Relaxed structures from a DFT study of SiF4 adsorbed on bare Si(100), with buckled dimers (p(2×2))

They can include metastable forms and reference structures, such as a clean host or a free molecule. Learned potentials proposed many of the starting structures, and made any amorphous part.

A slab (F4H16Si57), relaxed in r2SCAN+rVV10 with the first 32 atoms held:
77
Lattice="10.8715 0 0 0 10.8715 0 0 0 26" pbc="T T F"
H 0.814 0.797 5.007
H 6.227 0.815 5
H 1.92 1.904 5.007
H 7.338 1.927 5
H 3.515 3.532 5.007
H 8.969 3.509 5
H 4.622 4.638 5.007
H 10.08 4.62 5
H 6.25 6.233 5.007
H 0.791 6.251 5
H 7.356 7.339 5.007
H 1.903 7.362 5
H 3.533 8.945 5
H 8.951 8.968 5.007
H 4.644 10.056 5
H 10.057 10.074 5.007
Si 0 0 5.929
Si 5.436 0 5.929
Si 2.718 2.718 5.929
Si 8.154 2.718 5.929
Si 0 5.436 5.929
Si 5.436 5.436 5.929
Si 2.718 8.154 5.929
Si 8.154 8.154 5.929
Si 4.077 1.359 7.287
Si 9.513 1.359 7.287
Si 1.359 4.077 7.287
Si 6.795 4.077 7.287
Si 4.077 6.795 7.287
Si 9.513 6.795 7.287
Si 1.359 9.513 7.287
Si 6.795 9.513 7.287
Si 8.143 0.01 8.644
Si 5.483 2.67 8.642
Si 10.824 2.767 8.642
Si 2.709 5.444 8.646
Si 8.165 5.427 8.644
Si 0.047 8.106 8.642
Si 5.39 8.202 8.642
Si 2.727 10.864 8.646
Si 1.335 1.386 9.9
Si 4.101 4.05 9.9
Si 6.775 6.82 9.898
Si 9.533 9.488 9.898
Si 6.817 1.337 10.101
Si 9.491 4.1 10.101
Si 1.381 6.772 10.101
Si 4.056 9.536 10.101
Si 10.867 0.001 11.217
Si 2.718 2.718 11.233
Si 5.441 5.436 11.217
Si 8.154 8.154 11.231
Si 5.435 0.001 11.511
Si 8.154 2.718 11.508
Si 0.002 5.435 11.511
Si 2.718 8.154 11.505
Si 4.229 6.787 12.744
Si 1.208 9.521 12.744
Si 9.665 1.359 12.758
Si 4.081 1.512 12.769
Si 1.355 3.924 12.769
Si 6.644 4.078 12.758
Si 9.518 6.947 12.766
Si 6.79 9.361 12.766
Si 2.021 0.703 13.494
Si 3.416 4.734 13.494
Si 7.458 6.135 13.495
Si 8.851 10.174 13.495
Si 0.442 2.269 14.224
Si 4.995 3.168 14.224
Si 5.875 7.7 14.211
Si 10.434 8.608 14.211
F 2.482 6.92 15.791
F 2.977 9.429 15.788
Si 2.731 8.175 16.692
F 3.976 7.928 17.594
F 1.487 8.425 17.595

A slab (F4H16Si57), relaxed in r2SCAN+rVV10 with the first 32 atoms held:
77
Lattice="10.8715 0 0 0 10.8715 0 0 0 26" pbc="T T F"
H 0.814 0.797 5.007
H 6.227 0.815 5
H 1.92 1.904 5.007
H 7.338 1.927 5
H 3.515 3.532 5.007
H 8.969 3.509 5
H 4.622 4.638 5.007
H 10.08 4.62 5
H 6.25 6.233 5.007
H 0.791 6.251 5
H 7.356 7.339 5.007
H 1.903 7.362 5
H 3.533 8.945 5
H 8.951 8.968 5.007
H 4.644 10.056 5
H 10.057 10.074 5.007
Si 0 0 5.929
Si 5.436 0 5.929
Si 2.718 2.718 5.929
Si 8.154 2.718 5.929
Si 0 5.436 5.929
Si 5.436 5.436 5.929
Si 2.718 8.154 5.929
Si 8.154 8.154 5.929
Si 4.077 1.359 7.287
Si 9.513 1.359 7.287
Si 1.359 4.077 7.287
Si 6.795 4.077 7.287
Si 4.077 6.795 7.287
Si 9.513 6.795 7.287
Si 1.359 9.513 7.287
Si 6.795 9.513 7.287
Si 8.143 0.013 8.645
Si 5.476 2.683 8.645
Si 10.827 2.763 8.643
Si 2.706 5.447 8.645
Si 8.174 5.416 8.641
Si 0.035 8.114 8.645
Si 5.394 8.196 8.638
Si 2.725 10.865 8.647
Si 1.334 1.384 9.908
Si 4.095 4.066 9.915
Si 6.782 6.808 9.885
Si 9.524 9.494 9.915
Si 6.82 1.351 10.091
Si 9.499 4.091 10.108
Si 1.367 6.77 10.091
Si 4.061 9.53 10.092
Si 0.001 -0.001 11.24
Si 2.719 2.717 11.24
Si 5.474 5.42 11.219
Si 8.169 8.116 11.219
Si 5.434 0.014 11.484
Si 8.157 2.713 11.518
Si 0.005 5.433 11.518
Si 2.705 8.155 11.484
Si 4.167 6.736 12.709
Si 6.854 9.424 12.71
Si 9.674 1.366 12.783
Si 4.084 1.503 12.762
Si 1.353 3.916 12.783
Si 6.669 4.106 12.752
Si 9.484 6.92 12.752
Si 1.216 9.506 12.762
Si 2.029 0.69 13.498
Si 3.433 4.666 13.499
Si 8.924 10.158 13.499
Si 7.694 5.896 13.904
Si 5.999 7.591 13.925
Si 0.461 2.257 14.234
Si 5.034 3.141 14.199
Si 10.45 8.556 14.198
F 5.594 7.996 15.428
Si 8.14 5.452 16.137
F 9.256 4.343 16.299
F 6.86 4.934 16.901
F 8.652 6.734 16.9

A slab (F4H16Si57), relaxed in r2SCAN+rVV10 with the first 32 atoms held:
77
Lattice="10.8715 0 0 0 10.8715 0 0 0 26" pbc="T T F"
H 0.814 0.797 5.007
H 6.227 0.815 5
H 1.92 1.904 5.007
H 7.338 1.927 5
H 3.515 3.532 5.007
H 8.969 3.509 5
H 4.622 4.638 5.007
H 10.08 4.62 5
H 6.25 6.233 5.007
H 0.791 6.251 5
H 7.356 7.339 5.007
H 1.903 7.362 5
H 3.533 8.945 5
H 8.951 8.968 5.007
H 4.644 10.056 5
H 10.057 10.074 5.007
Si 0 0 5.929
Si 5.436 0 5.929
Si 2.718 2.718 5.929
Si 8.154 2.718 5.929
Si 0 5.436 5.929
Si 5.436 5.436 5.929
Si 2.718 8.154 5.929
Si 8.154 8.154 5.929
Si 4.077 1.359 7.287
Si 9.513 1.359 7.287
Si 1.359 4.077 7.287
Si 6.795 4.077 7.287
Si 4.077 6.795 7.287
Si 9.513 6.795 7.287
Si 1.359 9.513 7.287
Si 6.795 9.513 7.287
Si 8.144 0.01 8.647
Si 5.474 2.676 8.643
Si 10.828 2.762 8.638
Si 2.708 5.446 8.647
Si 8.16 5.43 8.646
Si 0.043 8.116 8.643
Si 5.391 8.199 8.643
Si 2.737 10.852 8.64
Si 1.344 1.374 9.882
Si 4.095 4.056 9.914
Si 6.77 6.821 9.908
Si 9.534 9.495 9.914
Si 6.804 1.334 10.093
Si 9.492 4.098 10.092
Si 1.384 6.786 10.093
Si 4.061 9.528 10.108
Si 2.735 2.68 11.214
Si 5.437 5.436 11.24
Si 8.154 8.153 11.241
Si 0.038 10.855 11.214
Si 5.437 0.001 11.519
Si 8.134 2.728 11.487
Si 10.861 5.456 11.487
Si 2.717 8.153 11.519
Si 9.603 1.304 12.691
Si 1.414 3.987 12.69
Si 4.04 1.485 12.761
Si 6.647 4.079 12.771
Si 4.235 6.803 12.778
Si 9.512 6.943 12.772
Si 6.787 9.355 12.778
Si 1.233 9.55 12.76
Si 3.475 4.726 13.503
Si 7.461 6.129 13.518
Si 8.863 10.115 13.505
Si 2.253 0.465 13.922
Si 0.544 2.175 13.915
Si 5.003 3.127 14.202
Si 5.885 7.705 14.237
Si 10.463 8.587 14.203
F 2.632 0.085 15.438
F 9.505 4.1 15.609
Si 10.598 2.989 15.918
F 9.884 1.889 16.793
F 0.828 3.679 16.81
